Relaxed structures: GdSiO

One point defect at a time was put into GdSiO: Si vacancy; O interstitial; Gd interstitial. The perfect cell has 24 atoms. Its lattice was held, and the atoms relaxed.

A neutral Si vacancy in GdSiO (C2/m), 24-atom cell, spin-polarized, relaxed in PBEsol:
23
Lattice="7.5959 0 0 3.7979 6.5743 0.0001 3.7979 -2.1913 8.3373" pbc="T T T"
Si 3.767 2.206 0.453
Si 7.627 2.206 0.453
Si 9.495 5.449 0.456
Gd 5.697 1.095 2.697
Gd 9.495 1.136 2.718
Gd 7.631 4.364 2.715
Gd 11.359 4.364 2.715
O 3.769 -0.016 3.23
O 7.625 -0.016 3.23
O 5.697 3.321 3.23
O 9.495 3.288 3.297
O 5.697 1.097 5.031
O 9.495 1.093 5.057
O 7.594 4.386 5.054
O 11.396 4.386 5.054
Gd 3.796 -0.001 5.625
Gd 7.597 -0.001 5.625
Gd 5.697 3.292 5.62
Gd 9.495 3.288 5.658
Si 5.697 -1.225 7.924
Si 9.495 -1.094 7.88
Si 7.7 2.252 7.921
Si 11.29 2.252 7.921

A neutral Si vacancy in GdSiO (C2/m), 24-atom cell, spin-polarized, relaxed in r2SCAN:
23
Lattice="7.6476 0 0 3.8238 6.6205 0.0002 3.8238 -2.2065 8.4429" pbc="T T T"
Si 3.812 2.213 0.488
Si 7.66 2.213 0.488
Si 9.56 5.503 0.487
Gd 5.736 1.103 2.73
Gd 9.56 1.152 2.753
Gd 7.691 4.388 2.752
Gd 11.428 4.388 2.752
O 3.782 -0.025 3.277
O 7.69 -0.025 3.277
O 5.736 3.36 3.277
O 9.56 3.31 3.362
O 5.736 1.105 5.053
O 9.56 1.108 5.115
O 7.651 4.412 5.115
O 11.468 4.412 5.115
Gd 3.823 0 5.682
Gd 7.649 0 5.682
Gd 5.736 3.314 5.681
Gd 9.56 3.312 5.751
Si 5.736 -1.134 8.002
Si 9.56 -1.103 7.98
Si 7.673 2.222 8.002
Si 11.446 2.222 8.002

A neutral O interstitial in GdSiO (C2/m), 24-atom cell, spin-polarized, relaxed in PBEsol:
25
Lattice="7.5959 0 0 3.7979 6.5743 0.0001 3.7979 -2.1913 8.3373" pbc="T T T"
Si 5.621 5.522 0.283
Si 3.732 2.229 0.551
Si 7.51 2.229 0.551
Si 9.419 5.534 0.551
O 5.621 5.522 1.945
Gd 5.621 1.139 2.812
Gd 9.419 1.102 2.809
Gd 7.488 4.444 2.809
Gd 11.349 4.444 2.809
O 9.419 3.331 3.341
O 3.774 0.073 3.399
O 7.468 0.073 3.399
O 5.621 3.272 3.398
O 9.419 1.136 5.118
O 7.516 4.429 5.118
O 11.321 4.429 5.118
O 5.621 1.14 5.17
Gd 9.419 3.332 5.59
Gd 3.73 0.049 5.683
Gd 7.512 0.05 5.683
Gd 5.621 3.323 5.683
Si 9.419 -1.051 7.905
Si 5.621 -1.005 7.868
Si 7.48 2.212 7.868
Si 11.358 2.212 7.868

A neutral O interstitial in GdSiO (C2/m), 24-atom cell, spin-polarized, relaxed in r2SCAN:
25
Lattice="7.6476 0 0 3.8238 6.6205 0.0002 3.8238 -2.2065 8.4429" pbc="T T T"
Si 5.659 5.561 0.3
Si 3.755 2.246 0.542
Si 7.563 2.246 0.542
Si 9.483 5.571 0.542
O 5.659 5.561 1.957
Gd 5.659 1.147 2.848
Gd 9.483 1.11 2.846
Gd 7.539 4.476 2.847
Gd 11.426 4.476 2.847
O 3.799 0.074 3.448
O 7.52 0.074 3.448
O 5.659 3.296 3.448
O 9.483 3.355 3.392
O 5.659 1.148 5.229
O 9.483 1.142 5.171
O 7.567 4.461 5.171
O 11.399 4.461 5.172
Gd 9.483 3.355 5.654
Gd 3.756 0.05 5.754
Gd 7.563 0.05 5.754
Gd 5.659 3.346 5.754
Si 9.483 -1.059 8.019
Si 5.659 -1.025 7.983
Si 7.541 2.234 7.983
Si 11.425 2.234 7.983

A neutral Gd interstitial in GdSiO (C2/m), 24-atom cell, spin-polarized, relaxed in PBEsol:
25
Lattice="7.5959 0 0 3.7979 6.5743 0.0001 3.7979 -2.1913 8.3373" pbc="T T T"
Gd 7.758 6.159 0.24
Si 5.008 6.146 0.459
Si 4.162 2.449 0.564
Si 7.782 1.86 0.716
O 4.051 -0.158 2.552
Gd 9.708 1.123 2.748
Gd 5.886 1.154 2.776
Gd 7.769 4.185 2.762
Gd 11.567 4.411 2.771
O 7.746 -0.013 3.413
O 5.812 3.331 3.381
O 9.707 3.321 3.386
O 5.785 1.126 5.003
O 9.811 1.101 4.978
O 7.764 4.553 5.055
O 11.55 4.383 5.251
Gd 7.81 0.082 5.643
Gd 5.898 3.345 5.635
Gd 9.596 3.339 5.679
Gd 3.989 0.105 5.899
Si 7.634 2.292 7.722
Si 9.737 -0.95 7.843
Si 5.976 -0.666 7.822
Si 10.094 1.54 8.239
Si 12.996 1.666 8.334

A neutral Gd interstitial in GdSiO (C2/m), 24-atom cell, spin-polarized, relaxed in r2SCAN:
25
Lattice="7.6476 0 0 3.8238 6.6205 0.0002 3.8238 -2.2065 8.4429" pbc="T T T"
Gd 7.767 6.207 0.249
Si 5.015 6.218 0.42
Si 4.227 2.485 0.558
Si 7.821 1.869 0.703
O 4.069 -0.166 2.578
Gd 9.756 1.114 2.777
Gd 5.915 1.168 2.814
Gd 7.837 4.211 2.79
Gd 11.657 4.431 2.805
O 9.78 3.33 3.424
O 5.867 3.363 3.436
O 7.78 -0.028 3.467
O 9.878 1.088 5.021
O 5.808 1.135 5.052
O 7.84 4.58 5.116
O 11.625 4.398 5.323
Gd 7.846 0.067 5.714
Gd 9.664 3.336 5.745
Gd 5.951 3.371 5.723
Gd 4.012 0.099 6.006
Si 7.715 2.291 7.817
Si 9.78 -0.959 7.959
Si 6.011 -0.59 7.979
Si 10.175 1.512 8.356
Si 13.131 1.749 8.419
